Relaxed structures from a DFT study of MoF6 adsorbed on bare α-Al2O3(0001)

They can include metastable forms and reference structures, such as a clean host or a free molecule. Learned potentials proposed many of the starting structures, and made any amorphous part.

A slab (Al56F6MoO84), relaxed in r2SCAN+rVV10 with the first 35 atoms held:
147
Lattice="12.5758 0 0 -6.2879 10.891 0 0 0 28" pbc="T T F"
Al 0.001 0 5
Al 8.085 1.556 5
Al 3.594 3.112 5
Al -0.897 4.668 5
Al 7.187 6.224 5
Al 2.696 7.78 5
Al -1.796 9.335 5
O 11.002 0.59 5.137
O 1.299 1.069 5.137
O 3.871 1.453 5.137
O 6.511 2.146 5.137
O 9.383 2.625 5.137
O -0.621 3.009 5.137
O 2.019 3.702 5.137
O 4.892 4.181 5.137
O 7.464 4.565 5.137
O -2.472 5.258 5.137
O 0.401 5.737 5.137
O 2.972 6.121 5.137
O 5.612 6.814 5.137
O -4.091 7.293 5.137
O -1.519 7.677 5.137
O 1.121 8.369 5.137
O 3.994 8.848 5.137
O 6.565 9.233 5.137
O -3.37 9.925 5.137
O -0.498 10.404 5.137
O 2.074 10.789 5.137
Al 5.391 1.038 6.002
Al 0.899 2.594 6.002
Al 8.984 4.149 6.002
Al 4.492 5.705 6.002
Al 0.001 7.261 6.002
Al -4.49 8.817 6.002
Al 3.594 10.373 6.002
Al 2.693 0.52 6.286
Al 10.78 2.074 6.288
Al 6.288 3.627 6.283
Al 1.798 5.184 6.282
Al -2.693 6.743 6.277
Al 5.388 8.301 6.284
Al 0.901 9.855 6.279
O 4.279 0.073 7.273
O 6.792 0.565 7.28
O 9.592 0.93 7.276
O -0.218 1.617 7.291
O 2.296 2.114 7.288
O 5.098 2.492 7.285
O 7.864 3.183 7.293
O 10.384 3.674 7.286
O 0.612 4.042 7.282
O 3.377 4.725 7.286
O 5.894 5.217 7.281
O 8.694 5.596 7.276
O -1.11 6.286 7.274
O 1.409 6.785 7.277
O 4.203 7.152 7.278
O 6.976 7.841 7.283
O -3.092 8.337 7.284
O -0.277 8.722 7.263
O 2.482 9.397 7.28
O 4.991 9.895 7.279
O -4.782 10.27 7.282
Al 7.187 6.216 8.127
Al 8.087 1.554 8.171
Al 3.587 3.104 8.187
Al -0.891 4.669 8.17
Al 2.705 7.785 8.178
Al -1.786 9.357 8.153
Al 6.28 10.885 8.187
Al 5.387 1.049 8.592
Al 0.888 2.585 8.596
Al 8.979 4.13 8.621
Al 4.471 5.692 8.586
Al 0.038 7.262 8.563
Al -4.494 8.832 8.608
Al 3.589 10.372 8.587
O 5.772 6.705 9.435
O -1.472 7.926 9.395
O 8.367 0.097 9.482
O 11.161 0.471 9.493
O 1.105 0.966 9.496
O 3.873 1.66 9.493
O 6.679 2.043 9.479
O 9.193 2.5 9.456
O -0.635 3.221 9.483
O 2.181 3.588 9.488
O 4.71 4.089 9.495
O 7.497 4.796 9.541
O -2.323 5.169 9.468
O 0.2 5.642 9.464
O 2.967 6.324 9.478
O 8.314 7.131 9.471
O 1.3 8.26 9.471
O 3.807 8.75 9.479
O 6.557 9.442 9.459
O -3.183 9.826 9.451
O -0.685 10.323 9.477
Al -2.599 6.831 10.251
Al 2.672 0.492 10.503
Al 10.756 2.075 10.476
Al 6.304 3.622 10.509
Al 1.769 5.184 10.479
Al 5.388 8.312 10.471
Al 0.886 9.848 10.474
Al 8.073 1.557 10.74
Al 7.083 6.247 10.655
Al -1.828 9.347 10.746
Al 3.581 3.104 10.768
Al -0.966 4.655 10.765
Al 2.685 7.769 10.761
Al -6.274 10.868 10.784
O -1.361 6.23 11.529
O 6.814 7.731 11.544
O -2.975 8.165 11.484
O 6.952 0.444 11.616
O -0.413 1.519 11.628
O 2.448 1.998 11.633
O 5.104 2.695 11.641
O 7.689 3.075 11.613
O 10.479 3.566 11.612
O 0.575 4.258 11.625
O 3.182 4.635 11.635
O 6.088 5.135 11.635
O 1.542 6.671 11.625
O 4.216 7.344 11.612
O -0.308 8.903 11.604
O 2.287 9.297 11.623
O 5.156 9.771 11.634
O -4.764 10.397 11.636
O -2.209 10.848 11.643
O 9.581 1.149 11.651
Al 5.379 1.032 11.788
Al 0.875 2.6 11.792
Al 4.49 5.69 11.821
Al -0.034 7.25 11.815
Al 3.581 10.374 11.77
Al -4.489 8.755 12.093
Al 8.988 3.817 12.417
O 8.767 5.705 12.452
F -4.38 8.096 13.75
F -1.83 5.277 13.998
F 8.775 3.925 14.123
Mo -3.422 6.232 14.134
F -2.197 7.603 14.276
F 7.392 6.039 14.625
F -3.2 5.833 15.919

A slab (Al56F6MoO84), relaxed in r2SCAN+rVV10 with the first 35 atoms held:
147
Lattice="12.5758 0 0 -6.2879 10.891 0 0 0 28" pbc="T T F"
Al 0.001 0 5
Al 8.085 1.556 5
Al 3.594 3.112 5
Al -0.897 4.668 5
Al 7.187 6.224 5
Al 2.696 7.78 5
Al -1.796 9.335 5
O 11.002 0.59 5.137
O 1.299 1.069 5.137
O 3.871 1.453 5.137
O 6.511 2.146 5.137
O 9.383 2.625 5.137
O -0.621 3.009 5.137
O 2.019 3.702 5.137
O 4.892 4.181 5.137
O 7.464 4.565 5.137
O -2.472 5.258 5.137
O 0.401 5.737 5.137
O 2.972 6.121 5.137
O 5.612 6.814 5.137
O -4.091 7.293 5.137
O -1.519 7.677 5.137
O 1.121 8.369 5.137
O 3.994 8.848 5.137
O 6.565 9.233 5.137
O -3.37 9.925 5.137
O -0.498 10.404 5.137
O 2.074 10.789 5.137
Al 5.391 1.038 6.002
Al 0.899 2.594 6.002
Al 8.984 4.149 6.002
Al 4.492 5.705 6.002
Al 0.001 7.261 6.002
Al -4.49 8.817 6.002
Al 3.594 10.373 6.002
Al 2.696 0.52 6.288
Al 10.784 2.076 6.281
Al 6.286 3.636 6.282
Al 1.796 5.184 6.28
Al -2.697 6.741 6.282
Al 5.395 8.299 6.284
Al 0.897 9.853 6.278
O 4.288 0.06 7.295
O 6.791 0.562 7.29
O 9.59 0.93 7.285
O -0.211 1.615 7.273
O 2.301 2.119 7.271
O 5.112 2.491 7.286
O 7.857 3.182 7.278
O 10.378 3.669 7.268
O 0.609 4.037 7.266
O 3.38 4.734 7.276
O 5.894 5.238 7.282
O 8.687 5.605 7.278
O -1.119 6.288 7.278
O 1.403 6.777 7.265
O 4.212 7.164 7.281
O 6.973 7.848 7.284
O -3.089 8.336 7.283
O -0.284 8.716 7.286
O 2.481 9.402 7.29
O 4.994 9.893 7.288
O -4.773 10.269 7.285
Al 8.081 1.576 8.146
Al 2.705 7.761 8.149
Al 0.007 0.007 8.178
Al 3.591 3.116 8.166
Al -0.901 4.652 8.162
Al 7.185 6.235 8.183
Al -1.805 9.322 8.174
Al 5.378 1.06 8.622
Al 0.903 2.595 8.587
Al 8.974 4.168 8.586
Al 4.501 5.707 8.594
Al -0.019 7.212 8.593
Al -4.488 8.827 8.599
Al 3.619 10.381 8.598
O 3.86 1.677 9.448
O 9.187 2.533 9.442
O -2.304 5.151 9.444
O 0.221 5.599 9.423
O 1.319 8.215 9.41
O 8.328 0.121 9.473
O 11.193 0.491 9.456
O 1.128 0.98 9.481
O 6.694 2.005 9.528
O -0.619 3.206 9.459
O 2.191 3.597 9.473
O 4.713 4.09 9.461
O 7.461 4.779 9.486
O 2.988 6.337 9.469
O 5.779 6.725 9.49
O 8.31 7.211 9.486
O -1.472 7.931 9.497
O 3.767 8.773 9.519
O 6.571 9.449 9.48
O -3.167 9.821 9.479
O -0.64 10.307 9.507
Al 0.935 9.759 10.145
Al 2.733 0.525 10.468
Al 10.787 2.077 10.451
Al 6.269 3.637 10.502
Al 1.772 5.205 10.47
Al -2.667 6.756 10.479
Al 5.379 8.325 10.501
Al 8.1 1.618 10.713
Al 3.595 3.137 10.727
Al -0.901 4.675 10.725
Al 0.013 0.007 10.756
Al 7.185 6.241 10.767
Al 2.67 7.753 10.75
Al -1.75 9.356 10.795
O 9.586 1.139 11.534
O -1.282 6.209 11.516
O 4.172 0.005 11.597
O -0.392 1.532 11.624
O 2.505 2.013 11.641
O 5.107 2.711 11.579
O 7.691 3.086 11.637
O -2.031 3.563 11.59
O 0.613 4.25 11.61
O 3.187 4.663 11.602
O 6.048 5.145 11.631
O 8.707 5.822 11.626
O 1.514 6.703 11.567
O 6.795 7.776 11.631
O -2.875 8.253 11.642
O 2.197 9.467 11.588
O 5.152 9.81 11.62
O -4.742 10.479 11.615
O 4.175 7.4 11.657
O -0.118 8.892 11.731
Al 0.915 2.597 11.804
Al 8.988 4.17 11.826
Al 4.474 5.733 11.827
Al -4.461 8.823 11.817
O 6.886 0.49 12.125
Al 3.655 10.456 12.074
Al -0.021 7.047 12.309
Al 5.022 1.245 12.436
Mo 0.896 9.94 13.218
F 2.966 10.482 13.659
F 1.683 8.399 13.83
F -0.244 6.859 13.939
F -0.74 9.543 13.931
F 4.926 1.341 14.075
F 7.235 0.029 14.754

A slab (Al56F6MoO84), relaxed in r2SCAN+rVV10 with the first 35 atoms held:
147
Lattice="12.5758 0 0 -6.2879 10.891 0 0 0 28" pbc="T T F"
Al 0.001 0 5
Al 8.085 1.556 5
Al 3.594 3.112 5
Al -0.897 4.668 5
Al 7.187 6.224 5
Al 2.696 7.78 5
Al -1.796 9.335 5
O 11.002 0.59 5.137
O 1.299 1.069 5.137
O 3.871 1.453 5.137
O 6.511 2.146 5.137
O 9.383 2.625 5.137
O -0.621 3.009 5.137
O 2.019 3.702 5.137
O 4.892 4.181 5.137
O 7.464 4.565 5.137
O -2.472 5.258 5.137
O 0.401 5.737 5.137
O 2.972 6.121 5.137
O 5.612 6.814 5.137
O -4.091 7.293 5.137
O -1.519 7.677 5.137
O 1.121 8.369 5.137
O 3.994 8.848 5.137
O 6.565 9.233 5.137
O -3.37 9.925 5.137
O -0.498 10.404 5.137
O 2.074 10.789 5.137
Al 5.391 1.038 6.002
Al 0.899 2.594 6.002
Al 8.984 4.149 6.002
Al 4.492 5.705 6.002
Al 0.001 7.261 6.002
Al -4.49 8.817 6.002
Al 3.594 10.373 6.002
Al 2.693 0.524 6.282
Al 10.779 2.071 6.28
Al 6.286 3.63 6.282
Al 1.802 5.188 6.284
Al -2.696 6.741 6.279
Al 5.391 8.3 6.288
Al 0.903 9.855 6.281
O 4.264 0.071 7.278
O 6.785 0.558 7.268
O 9.592 0.925 7.266
O -0.213 1.623 7.276
O 2.301 2.127 7.282
O 5.095 2.494 7.278
O 7.864 3.177 7.278
O 10.386 3.666 7.265
O 0.619 4.052 7.281
O 3.38 4.736 7.284
O 5.894 5.225 7.283
O 8.699 5.604 7.286
O -1.112 6.29 7.291
O 1.401 6.781 7.288
O 4.21 7.158 7.286
O 6.983 7.839 7.295
O -3.09 8.341 7.29
O -0.29 8.71 7.285
O 2.484 9.394 7.273
O 4.996 9.898 7.272
O -4.769 10.27 7.286
Al -0.888 4.649 8.15
Al -1.799 9.355 8.146
Al -0.002 0.004 8.166
Al 8.082 1.541 8.162
Al 3.592 3.123 8.184
Al 7.178 6.211 8.174
Al 2.702 7.787 8.178
Al 5.381 1.057 8.586
Al 0.908 2.595 8.594
Al 8.964 4.1 8.593
Al 4.495 5.716 8.599
Al 0.027 7.269 8.598
Al -4.503 8.839 8.622
Al 3.598 10.374 8.586
O 6.679 2.04 9.444
O 9.204 2.488 9.423
O -2.274 5.104 9.41
O 6.556 9.457 9.449
O -0.694 10.312 9.442
O 8.364 0.095 9.458
O 11.174 0.485 9.473
O 1.12 0.979 9.461
O 3.869 1.668 9.486
O -0.605 3.225 9.469
O 2.186 3.613 9.49
O 4.718 4.099 9.486
O 7.511 4.82 9.498
O 0.174 5.662 9.519
O 2.979 6.338 9.48
O 5.816 6.709 9.479
O 8.343 7.196 9.507
O -1.552 7.901 9.473
O 1.312 8.271 9.456
O 3.823 8.76 9.481
O -3.186 9.785 9.528
Al -2.658 6.648 10.145
Al 2.676 0.526 10.502
Al 10.755 2.094 10.47
Al 6.316 3.644 10.479
Al 1.786 5.214 10.501
Al 5.429 8.305 10.468
Al 0.906 9.857 10.451
Al 0.002 0.025 10.727
Al 8.082 1.563 10.725
Al -1.78 9.398 10.713
Al 3.593 3.13 10.767
Al -0.923 4.642 10.75
Al 7.233 6.244 10.795
Al 2.709 7.787 10.756
O 7.701 3.097 11.516
O -0.295 8.919 11.534
O 6.953 0.451 11.59
O 9.597 1.139 11.61
O -0.405 1.551 11.603
O 2.456 2.033 11.631
O 5.114 2.711 11.626
O 10.497 3.592 11.567
O 3.202 4.664 11.631
O 6.109 5.141 11.643
O -1.397 6.356 11.588
O 1.559 6.699 11.619
O 4.242 7.367 11.615
O 6.867 7.784 11.597
O 2.303 9.312 11.624
O 5.2 9.792 11.641
O -4.773 10.491 11.579
O -2.19 10.866 11.638
O 0.582 4.289 11.657
O 8.865 5.78 11.732
Al 5.396 1.058 11.826
Al 0.881 2.622 11.827
Al 4.522 5.711 11.816
Al 3.611 10.377 11.804
Al 0.061 7.345 12.074
O -2.996 8.268 12.124
Al 8.962 3.935 12.309
Al -4.859 9.025 12.436
Mo -2.698 6.828 13.218
F -0.629 7.372 13.658
F -1.911 5.287 13.831
F 8.739 3.748 13.939
F 8.243 6.43 13.932
F -4.954 9.121 14.075
F -2.649 7.81 14.753

A slab (Al56F6MoO84), relaxed in r2SCAN+rVV10 with the first 35 atoms held:
147
Lattice="12.5758 0 0 -6.2879 10.891 0 0 0 28" pbc="T T F"
Al 0.001 0 5
Al 8.085 1.556 5
Al 3.594 3.112 5
Al -0.897 4.668 5
Al 7.187 6.224 5
Al 2.696 7.78 5
Al -1.796 9.335 5
O 11.002 0.59 5.137
O 1.299 1.069 5.137
O 3.871 1.453 5.137
O 6.511 2.146 5.137
O 9.383 2.625 5.137
O -0.621 3.009 5.137
O 2.019 3.702 5.137
O 4.892 4.181 5.137
O 7.464 4.565 5.137
O -2.472 5.258 5.137
O 0.401 5.737 5.137
O 2.972 6.121 5.137
O 5.612 6.814 5.137
O -4.091 7.293 5.137
O -1.519 7.677 5.137
O 1.121 8.369 5.137
O 3.994 8.848 5.137
O 6.565 9.233 5.137
O -3.37 9.925 5.137
O -0.498 10.404 5.137
O 2.074 10.789 5.137
Al 5.391 1.038 6.002
Al 0.899 2.594 6.002
Al 8.984 4.149 6.002
Al 4.492 5.705 6.002
Al 0.001 7.261 6.002
Al -4.49 8.817 6.002
Al 3.594 10.373 6.002
Al 2.696 0.52 6.277
Al 10.778 2.078 6.284
Al 6.291 3.633 6.28
Al 1.794 5.187 6.286
Al -2.695 6.741 6.287
Al 5.389 8.295 6.285
Al 0.901 9.852 6.281
O 4.281 0.062 7.273
O 6.797 0.562 7.279
O 9.592 0.928 7.278
O -0.21 1.618 7.282
O 2.299 2.112 7.285
O 5.112 2.498 7.264
O 7.87 3.174 7.28
O 10.379 3.673 7.277
O 0.609 4.047 7.28
O 3.381 4.739 7.272
O 5.894 5.233 7.284
O 8.693 5.599 7.276
O -1.114 6.285 7.288
O 1.398 6.783 7.289
O 4.201 7.157 7.285
O 6.965 7.849 7.295
O -3.092 8.341 7.284
O -0.285 8.713 7.281
O 2.477 9.393 7.285
O 4.996 9.883 7.283
O -4.783 10.262 7.277
Al 6.285 10.887 8.138
Al 8.097 1.562 8.178
Al 3.601 3.134 8.152
Al -0.906 4.661 8.186
Al 7.189 6.221 8.176
Al 2.692 7.773 8.186
Al -1.792 9.335 8.161
Al 5.43 1.042 8.558
Al 0.892 2.607 8.609
Al 8.978 4.15 8.586
Al 4.489 5.717 8.593
Al -0.006 7.252 8.592
Al -4.499 8.801 8.617
Al 3.574 10.358 8.592
O 11.165 0.48 9.433
O 3.925 1.694 9.4
O 2.21 3.599 9.446
O 8.354 0.101 9.48
O 1.125 0.904 9.467
O 6.689 2.039 9.469
O 9.194 2.527 9.476
O -0.632 3.224 9.45
O 4.705 4.099 9.48
O 7.469 4.768 9.485
O -2.312 5.142 9.486
O 0.209 5.635 9.496
O 2.975 6.322 9.495
O 5.782 6.712 9.49
O 8.291 7.173 9.459
O -1.529 7.891 9.471
O 1.279 8.255 9.492
O 3.802 8.743 9.482
O -3.22 9.842 9.46
O -0.705 10.319 9.477
O 6.603 9.458 9.553
Al 2.783 0.608 10.245
Al 10.776 2.088 10.464
Al 6.275 3.627 10.476
Al 1.775 5.155 10.504
Al -2.714 6.738 10.462
Al 5.396 8.289 10.506
Al 0.875 9.852 10.481
Al 12.474 0.015 10.683
Al 3.56 3.119 10.744
Al -1.852 9.328 10.745
Al 8.065 1.55 10.761
Al -0.88 4.639 10.784
Al 7.177 6.234 10.754
Al 2.685 7.774 10.769
O -0.377 1.53 11.52
O 2.418 1.932 11.471
O 6.916 0.449 11.621
O 9.593 1.133 11.615
O 5.078 2.669 11.601
O 7.672 3.079 11.622
O -2.034 3.552 11.627
O 0.631 4.164 11.634
O 3.18 4.617 11.645
O 6.054 5.114 11.621
O 8.689 5.82 11.646
O -1.31 6.189 11.62
O 1.555 6.663 11.634
O 4.206 7.357 11.642
O 6.798 7.756 11.646
O -2.983 8.244 11.577
O -0.324 8.925 11.622
O 2.277 9.304 11.64
O 5.127 9.787 11.59
O -2.304 10.863 11.575
Al 5.326 1.008 11.784
Al 8.969 4.152 11.766
Al 4.477 5.694 11.78
Al -0.018 7.266 11.774
Al 3.565 10.377 11.865
Al 0.913 2.519 12.099
Al -4.454 8.556 12.359
O -5.114 10.354 12.49
F 1.072 1.857 13.736
F 11.748 0.328 13.896
F -4.26 8.705 14.066
Mo -5.386 10.674 14.276
F 2.665 0.134 14.626
F 6.325 9.294 15.092
F 0.66 0.704 15.868
